Relaxed structures from a DFT study of As on Te's site at the coherent twin boundary on (111) in CdTe (F-43m)

They can include metastable forms and reference structures, such as a clean host or a free molecule. Learned potentials proposed many of the starting structures, and made any amorphous part.

A guest at one site (AsCd120Te119, charge -1), relaxed in r2SCAN:
240
Lattice="13.9106 -8.0313 0 0 16.0625 0 0 0 37.8799" pbc="T T T"
Cd 6.955 -4.016 0.009
Cd 11.593 -4.017 0.011
Cd 0.001 0 0.009
Cd 4.637 0 0.009
Cd 9.273 0 0.01
Cd 2.318 4.015 0.009
Cd 6.955 4.015 0.011
Cd 11.593 4.016 0.009
Cd 0 8.03 0.009
Cd 4.637 8.03 0.009
Cd 9.274 8.031 0.009
Cd 2.318 12.047 0.011
Te 6.956 -4.015 2.841
Te 11.597 -4.019 2.842
Te 0.002 0.001 2.838
Te 4.635 0.001 2.838
Te 9.273 -0.001 2.841
Te 2.319 4.012 2.838
Te 6.951 4.012 2.842
Te 11.592 4.016 2.841
Te 0.001 8.031 2.841
Te 4.636 8.03 2.841
Te 9.274 8.03 2.841
Te 2.319 12.052 2.842
Cd 9.276 -5.354 3.799
Cd 2.319 -1.333 3.819
Cd 6.95 -1.336 3.803
Cd 11.592 -1.341 3.799
Cd 0.005 2.674 3.819
Cd 4.632 2.674 3.819
Cd 9.272 2.678 3.799
Cd 2.319 6.686 3.803
Cd 6.955 6.69 3.799
Cd 11.597 6.695 3.803
Cd 0.002 10.709 3.798
Cd 4.635 10.709 3.799
Te 9.279 -5.357 6.629
Te 2.319 -1.299 6.637
Te 6.949 -1.334 6.631
Te 11.597 -1.342 6.629
Te 0.034 2.657 6.637
Te 4.603 2.657 6.637
Te 9.269 2.674 6.629
Te 2.319 6.684 6.631
Te 6.951 6.689 6.629
Te 11.6 6.697 6.631
Te 0.001 10.714 6.628
Te 4.637 10.714 6.629
Cd 11.615 -6.68 7.593
Cd 4.615 -2.664 7.593
Cd 9.269 -2.674 7.576
Cd 11.592 1.338 7.578
Cd 6.933 1.351 7.593
Cd 0.001 5.328 7.593
Cd 4.638 5.328 7.593
Cd 9.28 5.357 7.576
Cd 2.319 9.363 7.576
Cd 6.955 9.37 7.578
Cd 0.023 13.398 7.593
Cd 2.318 1.339 7.83
Te 11.628 -6.671 10.428
Te 4.601 -2.657 10.428
Te 9.271 -2.675 10.418
As 2.319 1.339 10.415
Te 11.593 1.338 10.42
Te 6.921 1.36 10.428
Te 0 5.313 10.428
Te 4.637 5.314 10.428
Te 9.277 5.356 10.417
Te 2.319 9.366 10.417
Te 6.956 9.37 10.42
Te 0.036 13.406 10.428
Cd 9.294 -5.363 11.342
Cd 11.61 -1.352 11.342
Cd 6.937 -1.328 11.324
Cd 2.318 -1.097 11.269
Cd 0.21 2.556 11.27
Cd 4.428 2.557 11.268
Cd 9.254 2.668 11.343
Cd 2.318 6.671 11.324
Cd 6.938 6.679 11.342
Cd 11.611 6.704 11.324
Cd 0.003 10.73 11.342
Cd 4.635 10.731 11.342
Te 9.273 -5.351 14.192
Te 2.319 -1.336 14.153
Te 6.944 -1.331 14.183
Te 11.59 -1.339 14.192
Te 0.002 2.676 14.154
Te 4.635 2.676 14.153
Te 9.274 2.68 14.192
Te 2.319 6.679 14.182
Te 6.958 6.692 14.192
Te 11.605 6.7 14.182
Te 0.003 10.707 14.192
Te 4.635 10.707 14.192
Cd 6.953 -4.006 15.118
Cd 11.612 -4.027 15.112
Cd 0.026 0.015 15.113
Cd 4.612 0.015 15.114
Cd 9.265 -0.002 15.118
Cd 2.319 3.986 15.113
Cd 6.935 4.004 15.112
Cd 11.595 4.025 15.118
Cd 0.007 8.025 15.118
Cd 4.631 8.025 15.117
Cd 9.283 8.029 15.118
Cd 2.318 12.071 15.111
Te 6.954 -4.014 17.972
Te 11.593 -4.016 17.968
Te 0.001 0.001 17.971
Te 4.636 0.001 17.971
Te 9.272 0.001 17.972
Te 2.319 4.015 17.971
Te 6.955 4.015 17.968
Te 11.594 4.017 17.972
Te 0.001 8.03 17.972
Te 4.636 8.03 17.971
Te 9.275 8.032 17.972
Te 2.319 12.048 17.968
Cd 11.596 -6.692 18.909
Cd 4.635 -2.674 18.909
Cd 9.275 -2.678 18.909
Cd 2.318 1.339 18.912
Cd 6.952 1.339 18.91
Cd 11.592 1.339 18.907
Cd 0.001 5.351 18.909
Cd 4.636 5.351 18.91
Cd 9.273 5.353 18.908
Cd 2.319 9.371 18.908
Cd 6.955 9.37 18.907
Cd 0.003 13.388 18.91
Te 11.592 -6.692 21.761
Te 4.637 -2.677 21.761
Te 9.273 -2.677 21.76
Te 2.318 1.339 21.763
Te 6.955 1.339 21.761
Te 11.592 1.339 21.759
Te 0 5.354 21.761
Te 4.637 5.354 21.761
Te 9.274 5.354 21.759
Te 2.318 9.37 21.759
Te 6.955 9.37 21.759
Te 0 13.385 21.761
Cd 9.273 -5.354 22.702
Cd 2.318 -1.339 22.704
Cd 6.955 -1.338 22.703
Cd 11.592 -1.338 22.703
Cd 0 2.677 22.704
Cd 4.637 2.677 22.704
Cd 9.274 2.677 22.703
Cd 2.318 6.692 22.703
Cd 6.955 6.693 22.702
Cd 11.592 6.693 22.703
Cd 0 10.708 22.702
Cd 4.637 10.708 22.702
Te 9.273 -5.354 25.549
Te 6.955 -1.339 25.55
Te 11.592 -1.339 25.549
Te 9.274 2.677 25.549
Te 2.318 6.693 25.55
Te 6.955 6.693 25.549
Te 11.592 6.693 25.55
Te 0 10.708 25.549
Te 4.637 10.708 25.549
Te 2.318 -1.339 25.551
Te 0 2.677 25.551
Te 4.637 2.677 25.551
Cd 6.955 -4.016 26.501
Cd 11.591 -4.016 26.501
Cd 0 0 26.501
Cd 4.637 0 26.501
Cd 9.273 0 26.501
Cd 2.318 4.016 26.501
Cd 6.956 4.016 26.501
Cd 11.592 4.015 26.501
Cd 0 8.031 26.501
Cd 4.637 8.031 26.501
Cd 9.274 8.031 26.501
Cd 2.318 12.046 26.501
Te 6.955 -4.016 29.349
Te 11.592 -4.016 29.349
Te 0 0 29.349
Te 4.637 0 29.349
Te 9.274 0 29.349
Te 2.318 4.015 29.349
Te 6.956 4.016 29.349
Te 11.592 4.015 29.349
Te 0 8.031 29.349
Te 4.637 8.031 29.349
Te 9.274 8.031 29.349
Te 2.318 12.046 29.349
Cd 9.273 -5.354 30.301
Cd 2.318 -1.339 30.301
Cd 6.955 -1.339 30.301
Cd 11.592 -1.339 30.301
Cd 0 2.677 30.301
Cd 4.637 2.677 30.301
Cd 9.274 2.677 30.301
Cd 2.318 6.693 30.301
Cd 6.956 6.693 30.301
Cd 11.592 6.692 30.301
Cd 0 10.708 30.301
Cd 4.637 10.708 30.301
Te 9.273 -5.354 33.139
Te 2.318 -1.339 33.138
Te 6.955 -1.339 33.139
Te 11.592 -1.339 33.139
Te 0 2.677 33.138
Te 4.637 2.677 33.138
Te 9.274 2.677 33.139
Te 2.318 6.692 33.139
Te 6.956 6.693 33.139
Te 11.592 6.692 33.139
Te 0 10.708 33.139
Te 4.637 10.708 33.139
Cd 11.592 -6.693 34.094
Cd 4.637 -2.678 34.094
Cd 9.274 -2.677 34.096
Cd 2.318 1.338 34.093
Cd 6.956 1.338 34.095
Cd 11.592 1.338 34.095
Cd 0 5.354 34.094
Cd 4.637 5.354 34.094
Cd 9.274 5.354 34.095
Cd 2.318 9.369 34.095
Cd 6.955 9.369 34.095
Cd 0 13.385 34.094
Te 11.592 -6.693 36.929
Te 4.637 -2.678 36.929
Te 9.274 -2.678 36.93
Te 2.319 1.338 36.927
Te 6.955 1.338 36.929
Te 11.592 1.338 36.93
Te 0 5.354 36.929
Te 4.637 5.354 36.929
Te 9.273 5.353 36.93
Te 2.318 9.37 36.93
Te 6.955 9.369 36.93
Te 0 13.385 36.929

A guest at one site (AsCd120Te119, charge -1), relaxed in r2SCAN:
240
Lattice="13.9106 -8.0313 0 0 16.0625 0 0 0 37.8799" pbc="T T T"
Cd 6.954 -4.015 0.013
Cd 11.595 -4.015 0.012
Cd 0.006 0.004 0.017
Cd 4.638 0.004 0.035
Cd 9.269 0.003 0.017
Cd 2.323 4.012 0.034
Cd 6.952 4.013 0.034
Cd 11.591 4.016 0.013
Cd 0 8.029 0.013
Cd 4.637 8.025 0.016
Cd 9.274 8.029 0.013
Cd 2.321 12.048 0.012
Te 6.954 -4.012 2.843
Te 11.596 -4.016 2.842
Te 0.013 0.007 2.845
Te 9.263 0.007 2.845
Te 11.589 4.016 2.843
Te 0.002 8.028 2.843
Te 4.638 8.018 2.845
Te 9.272 8.028 2.843
Te 2.32 12.05 2.842
Te 4.637 0.04 2.854
Te 2.353 3.996 2.853
Te 6.921 3.995 2.853
Cd 9.274 -5.354 3.787
Cd 2.346 -1.331 3.802
Cd 6.93 -1.33 3.801
Cd 11.581 -1.333 3.784
Cd 0.021 2.696 3.804
Cd 9.253 2.696 3.803
Cd 2.314 6.666 3.802
Cd 6.961 6.665 3.803
Cd 11.605 6.7 3.784
Cd 0 10.708 3.788
Cd 4.637 10.696 3.784
Cd 4.637 2.678 4.042
Te 9.274 -5.353 6.624
Te 2.318 -1.298 6.632
Te 6.955 -1.297 6.631
Te 11.595 -1.34 6.621
Te 0.034 2.657 6.633
As 4.637 2.679 6.622
Te 9.239 2.656 6.632
Te 2.353 6.673 6.631
Te 6.921 6.673 6.632
Te 11.59 6.691 6.62
Te 0.001 10.709 6.624
Te 4.637 10.712 6.621
Cd 4.637 -2.655 7.53
Cd 11.573 1.348 7.55
Cd 2.527 1.46 7.475
Cd 6.746 1.459 7.476
Cd 4.637 5.116 7.474
Cd 0.018 5.344 7.531
Cd 9.256 5.343 7.53
Cd 6.953 9.349 7.55
Cd 11.611 -6.684 7.55
Cd 9.256 -2.663 7.551
Cd 2.322 9.348 7.551
Cd 0.018 13.399 7.551
Te 11.596 -6.69 10.406
Te 4.637 -2.675 10.394
Te 9.27 -2.675 10.406
Te 2.327 1.344 10.368
Te 6.946 1.344 10.369
Te 11.588 1.341 10.406
Te 4.637 5.345 10.368
Te 0.001 5.355 10.394
Te 9.273 5.355 10.394
Te 2.318 9.366 10.406
Te 6.956 9.366 10.406
Te 0.004 13.387 10.406
Cd 9.274 -5.354 11.337
Cd 2.325 -1.314 11.324
Cd 6.949 -1.314 11.324
Cd 11.596 -1.34 11.333
Cd 0.024 2.671 11.323
Cd 4.636 2.678 11.332
Cd 9.25 2.672 11.323
Cd 2.336 6.675 11.325
Cd 6.937 6.676 11.324
Cd 11.588 6.69 11.334
Cd -0.001 10.708 11.337
Cd 4.637 10.713 11.333
Te 9.274 -5.354 14.189
Te 2.32 -1.337 14.18
Te 6.953 -1.337 14.18
Te 11.591 -1.338 14.186
Te 0.002 2.679 14.18
Te 4.637 2.678 14.19
Te 9.272 2.679 14.18
Te 2.318 6.691 14.181
Te 6.955 6.691 14.181
Te 11.593 6.693 14.186
Te 0 10.709 14.188
Te 4.637 10.708 14.185
Cd 6.954 -4.012 15.123
Cd 11.596 -4.017 15.123
Cd 0.004 0.003 15.12
Cd 4.636 0.003 15.124
Cd 9.27 0.003 15.119
Cd 2.32 4.015 15.125
Cd 6.953 4.015 15.125
Cd 11.588 4.015 15.123
Cd 0.002 8.029 15.122
Cd 4.637 8.027 15.12
Cd 9.271 8.029 15.123
Cd 2.319 12.051 15.123
Te 6.955 -4.015 17.973
Te 11.592 -4.015 17.974
Te 0 0.001 17.972
Te 4.637 0 17.975
Te 9.273 0.001 17.971
Te 2.318 4.016 17.976
Te 6.956 4.016 17.976
Te 11.592 4.016 17.974
Te 0 8.031 17.973
Te 4.637 8.031 17.972
Te 9.274 8.032 17.974
Te 2.318 12.047 17.974
Cd 11.593 -6.693 18.916
Cd 4.637 -2.677 18.917
Cd 9.273 -2.676 18.916
Cd 2.318 1.339 18.918
Cd 6.955 1.339 18.917
Cd 11.591 1.338 18.916
Cd 0 5.355 18.918
Cd 4.637 5.355 18.917
Cd 9.274 5.355 18.918
Cd 2.319 9.37 18.916
Cd 6.954 9.37 18.916
Cd 0 13.387 18.916
Te 11.592 -6.693 21.763
Te 4.637 -2.677 21.764
Te 9.274 -2.677 21.763
Te 2.318 1.338 21.764
Te 6.956 1.339 21.764
Te 11.592 1.339 21.763
Te -0.001 5.355 21.764
Te 4.637 5.355 21.764
Te 9.274 5.355 21.764
Te 2.319 9.37 21.763
Te 6.955 9.37 21.763
Te 0 13.386 21.763
Cd 9.274 -5.354 22.709
Cd 2.318 -1.339 22.711
Cd 6.955 -1.339 22.711
Cd 11.592 -1.338 22.711
Cd 0 2.677 22.711
Cd 4.637 2.677 22.71
Cd 9.274 2.677 22.711
Cd 2.318 6.693 22.711
Cd 6.955 6.693 22.711
Cd 11.592 6.693 22.711
Cd 0 10.709 22.709
Cd 4.637 10.708 22.711
Te 9.274 -5.354 25.552
Te 2.318 -1.339 25.554
Te 6.955 -1.339 25.553
Te 11.592 -1.338 25.554
Te 0 2.677 25.554
Te 4.637 2.677 25.553
Te 9.274 2.677 25.553
Te 2.318 6.693 25.554
Te 6.956 6.693 25.554
Te 11.592 6.693 25.554
Te 0 10.708 25.552
Te 4.637 10.708 25.554
Cd 6.956 -4.016 26.51
Cd 11.591 -4.016 26.51
Cd 0 0 26.509
Cd 4.637 0 26.509
Cd 9.273 0 26.509
Cd 2.318 4.016 26.509
Cd 6.955 4.016 26.509
Cd 11.593 4.016 26.51
Cd 0 8.032 26.51
Cd 4.637 8.031 26.509
Cd 9.274 8.032 26.51
Cd 2.318 12.046 26.51
Te 6.955 -4.016 29.353
Te 11.592 -4.015 29.353
Te 0 0 29.353
Te 4.637 -0.001 29.352
Te 9.274 0 29.353
Te 2.318 4.016 29.352
Te 6.956 4.016 29.352
Te 11.593 4.016 29.353
Te 0 8.031 29.353
Te 4.637 8.031 29.353
Te 9.274 8.031 29.353
Te 2.319 12.046 29.353
Cd 9.274 -5.354 30.31
Cd 2.319 -1.339 30.309
Cd 6.956 -1.339 30.309
Cd 11.592 -1.338 30.31
Cd 0 2.677 30.309
Cd 4.637 2.677 30.308
Cd 9.274 2.677 30.309
Cd 2.319 6.693 30.309
Cd 6.956 6.693 30.309
Cd 11.593 6.693 30.31
Cd 0 10.708 30.31
Cd 4.637 10.708 30.31
Te 9.274 -5.354 33.145
Te 2.319 -1.339 33.143
Te 6.956 -1.339 33.143
Te 11.593 -1.339 33.144
Te 0 2.677 33.143
Te 4.637 2.677 33.141
Te 9.274 2.677 33.143
Te 2.319 6.692 33.143
Te 6.955 6.692 33.143
Te 11.592 6.692 33.144
Te 0.001 10.708 33.145
Te 4.637 10.709 33.144
Cd 11.593 -6.693 34.103
Cd 4.637 -2.676 34.104
Cd 9.274 -2.677 34.104
Cd 2.32 1.339 34.104
Cd 6.955 1.339 34.104
Cd 11.592 1.338 34.103
Cd 0.001 5.354 34.104
Cd 4.637 5.353 34.104
Cd 9.273 5.354 34.104
Cd 2.319 9.369 34.103
Cd 6.955 9.369 34.103
Cd 0.001 13.386 34.104
Te 11.593 -6.694 36.935
Te 4.637 -2.672 36.935
Te 9.274 -2.676 36.935
Te 2.322 1.339 36.932
Te 6.953 1.34 36.933
Te 11.592 1.337 36.935
Te 0.006 5.351 36.936
Te 4.637 5.35 36.933
Te 9.27 5.351 36.935
Te 2.32 9.369 36.935
Te 6.955 9.369 36.935
Te 0 13.387 36.935

A guest at one site (AsCd120Te119, charge -1), relaxed in r2SCAN:
240
Lattice="13.9106 -8.0313 0 0 16.0625 0 0 0 37.8799" pbc="T T T"
Cd 6.955 -4.016 0.002
Cd 11.592 -4.015 0.001
Cd 0 0 0.003
Cd 4.637 0 -0.001
Cd 9.273 0 0.002
Cd 2.318 4.016 -0.001
Cd 6.955 4.016 -0.001
Cd 11.592 4.016 0.002
Cd -0.001 8.032 0.001
Cd 4.637 8.031 0.002
Cd 9.274 8.032 0.002
Cd 2.318 12.047 0.002
Te 6.955 -4.015 2.837
Te 11.592 -4.015 2.836
Te 0 0.001 2.837
Te 4.636 0.001 2.833
Te 9.273 0.001 2.837
Te 2.318 4.016 2.833
Te 6.954 4.016 2.833
Te 11.591 4.016 2.837
Te 0 8.032 2.836
Te 4.637 8.032 2.837
Te 9.273 8.032 2.837
Te 2.318 12.048 2.837
Cd 9.273 -5.354 3.796
Cd 2.319 -1.337 3.797
Cd 6.953 -1.337 3.796
Cd 11.592 -1.338 3.795
Cd 0.001 2.678 3.796
Cd 4.636 2.678 3.796
Cd 9.272 2.678 3.796
Cd 2.318 6.692 3.796
Cd 6.955 6.692 3.796
Cd 11.592 6.693 3.795
Cd 0 10.709 3.796
Cd 4.636 10.709 3.796
Te 9.273 -5.354 6.627
Te 2.32 -1.334 6.627
Te 6.953 -1.334 6.627
Te 11.594 -1.339 6.627
Te 0.004 2.677 6.627
Te 4.637 2.678 6.621
Te 9.269 2.677 6.627
Te 2.32 6.69 6.626
Te 6.952 6.69 6.627
Te 11.59 6.692 6.627
Te 0 10.709 6.627
Te 4.637 10.711 6.627
Cd 11.595 -6.691 7.589
Cd 4.637 -2.674 7.597
Cd 9.271 -2.674 7.588
Cd 2.324 1.342 7.608
Cd 6.95 1.342 7.609
Cd 11.589 1.34 7.589
Cd 4.636 5.35 7.609
Cd 0.002 5.353 7.596
Cd 9.271 5.353 7.597
Cd 2.319 9.367 7.589
Cd 6.954 9.367 7.589
Cd 0.002 13.389 7.588
Te 11.596 -6.692 10.423
Te 4.637 -2.663 10.429
Te 9.271 -2.674 10.423
Te 11.588 1.339 10.424
Te 2.352 1.358 10.432
Te 6.921 1.358 10.433
Te 0.012 5.348 10.428
Te 4.637 5.314 10.432
Te 9.262 5.348 10.429
Te 2.32 9.366 10.424
Te 6.953 9.366 10.424
Te 0.002 13.389 10.423
Cd 9.274 -5.355 11.369
Cd 2.312 -1.311 11.386
Cd 6.962 -1.31 11.386
Cd 11.602 -1.345 11.366
Cd 0.021 2.659 11.384
Cd 9.252 2.658 11.384
Cd 2.347 6.684 11.386
Cd 6.927 6.684 11.385
Cd 11.582 6.687 11.367
Cd 0 10.709 11.369
Cd 4.636 10.721 11.367
Cd 4.636 2.675 11.621
Te 9.274 -5.354 14.205
Te 2.354 -1.319 14.215
Te 6.922 -1.319 14.215
Te 11.589 -1.337 14.202
Te 0.035 2.695 14.213
As 4.64 2.678 14.201
Te 9.241 2.696 14.213
Te 2.32 6.65 14.214
Te 6.955 6.651 14.214
Te 11.597 6.695 14.203
Te 0.001 10.708 14.205
Te 4.637 10.703 14.203
Cd 4.639 0.241 15.049
Cd 6.952 -3.995 15.127
Cd 11.613 -4.024 15.127
Cd 0.02 0.01 15.113
Cd 9.256 0.01 15.113
Cd 2.526 3.891 15.05
Cd 6.751 3.893 15.052
Cd 11.573 4.008 15.127
Cd 0.019 8.017 15.125
Cd 4.637 8.008 15.112
Cd 9.256 8.018 15.126
Cd 2.322 12.068 15.127
Te 4.638 0 17.936
Te 2.321 4.013 17.937
Te 6.955 4.014 17.938
Te 11.593 -4.014 17.977
Te 0.013 0.006 17.971
Te 9.263 0.006 17.971
Te 13.909 -0.002 17.976
Te 11.594 4.018 17.977
Te 4.637 8.017 17.971
Te 9.277 8.029 17.977
Te 2.322 12.044 17.978
Te 6.954 12.044 17.977
Cd 11.601 -6.696 18.903
Cd 4.638 -2.655 18.898
Cd 9.272 -2.67 18.903
Cd 11.586 1.336 18.904
Cd 2.346 1.353 18.899
Cd 6.93 1.352 18.898
Cd 0.021 5.342 18.897
Cd 4.637 5.323 18.897
Cd 9.255 5.342 18.898
Cd 2.324 9.363 18.904
Cd 6.95 9.362 18.905
Cd 0.003 13.393 18.904
Te 11.594 -6.693 21.757
Te 4.638 -2.678 21.755
Te 9.273 -2.677 21.757
Te 2.321 1.338 21.756
Te 6.955 1.338 21.755
Te 11.592 1.338 21.758
Te 0.001 5.353 21.754
Te 4.638 5.351 21.755
Te 9.275 5.353 21.754
Te 2.319 9.367 21.758
Te 6.956 9.367 21.758
Te 0.002 13.386 21.758
Cd 9.275 -5.355 22.694
Cd 2.322 -1.337 22.695
Cd 6.954 -1.336 22.695
Cd 11.594 -1.34 22.694
Cd 0.005 2.676 22.694
Cd 4.638 2.676 22.698
Cd 9.271 2.677 22.694
Cd 2.321 6.688 22.695
Cd 6.954 6.688 22.695
Cd 11.592 6.691 22.694
Cd 0.001 10.708 22.694
Cd 4.637 10.708 22.694
Te 9.274 -5.355 25.545
Te 2.319 -1.34 25.546
Te 6.956 -1.34 25.546
Te 11.592 -1.339 25.545
Te 0 2.677 25.545
Te 4.637 2.676 25.549
Te 9.274 2.677 25.546
Te 2.319 6.692 25.546
Te 6.956 6.692 25.546
Te 11.593 6.692 25.545
Te 0.001 10.708 25.545
Te 4.637 10.707 25.545
Cd 6.956 -4.017 26.493
Cd 11.593 -4.016 26.492
Cd 0.001 0 26.493
Cd 4.637 -0.001 26.494
Cd 9.274 0 26.493
Cd 2.318 4.015 26.493
Cd 6.956 4.015 26.494
Cd 11.593 4.015 26.493
Cd 0 8.03 26.492
Cd 4.637 8.03 26.493
Cd 9.274 8.03 26.492
Cd 2.319 12.046 26.493
Te 6.956 -4.017 29.345
Te 11.592 -4.016 29.345
Te 0.001 0 29.345
Te 4.637 -0.001 29.346
Te 9.274 0 29.345
Te 2.318 4.015 29.345
Te 6.956 4.016 29.346
Te 11.593 4.015 29.345
Te 0 8.031 29.344
Te 4.637 8.031 29.345
Te 9.274 8.031 29.345
Te 2.319 12.046 29.345
Cd 9.274 -5.354 30.294
Cd 2.319 -1.34 30.293
Cd 6.956 -1.339 30.293
Cd 11.592 -1.339 30.292
Cd 0 2.677 30.292
Cd 4.637 2.677 30.293
Cd 9.275 2.677 30.293
Cd 2.318 6.693 30.292
Cd 6.956 6.693 30.293
Cd 11.593 6.692 30.292
Cd 0 10.708 30.294
Cd 4.637 10.708 30.293
Te 9.274 -5.354 33.136
Te 2.319 -1.339 33.135
Te 6.955 -1.339 33.135
Te 11.592 -1.338 33.135
Te 0 2.677 33.134
Te 4.637 2.677 33.135
Te 9.274 2.677 33.135
Te 2.318 6.693 33.134
Te 6.956 6.693 33.135
Te 11.593 6.693 33.135
Te 0 10.708 33.136
Te 4.637 10.708 33.135
Cd 11.593 -6.693 34.087
Cd 4.637 -2.678 34.087
Cd 9.274 -2.677 34.087
Cd 2.318 1.338 34.085
Cd 6.956 1.338 34.085
Cd 11.592 1.338 34.087
Cd 0 5.354 34.086
Cd 4.637 5.355 34.085
Cd 9.274 5.354 34.087
Cd 2.319 9.37 34.087
Cd 6.955 9.37 34.087
Cd 0 13.386 34.087
Te 11.592 -6.692 36.926
Te 4.637 -2.678 36.925
Te 9.273 -2.677 36.926
Te 2.318 1.339 36.924
Te 6.955 1.339 36.924
Te 11.592 1.339 36.926
Te -0.001 5.355 36.925
Te 4.637 5.355 36.924
Te 9.274 5.355 36.925
Te 2.318 9.37 36.926
Te 6.955 9.37 36.926
Te 0 13.386 36.926
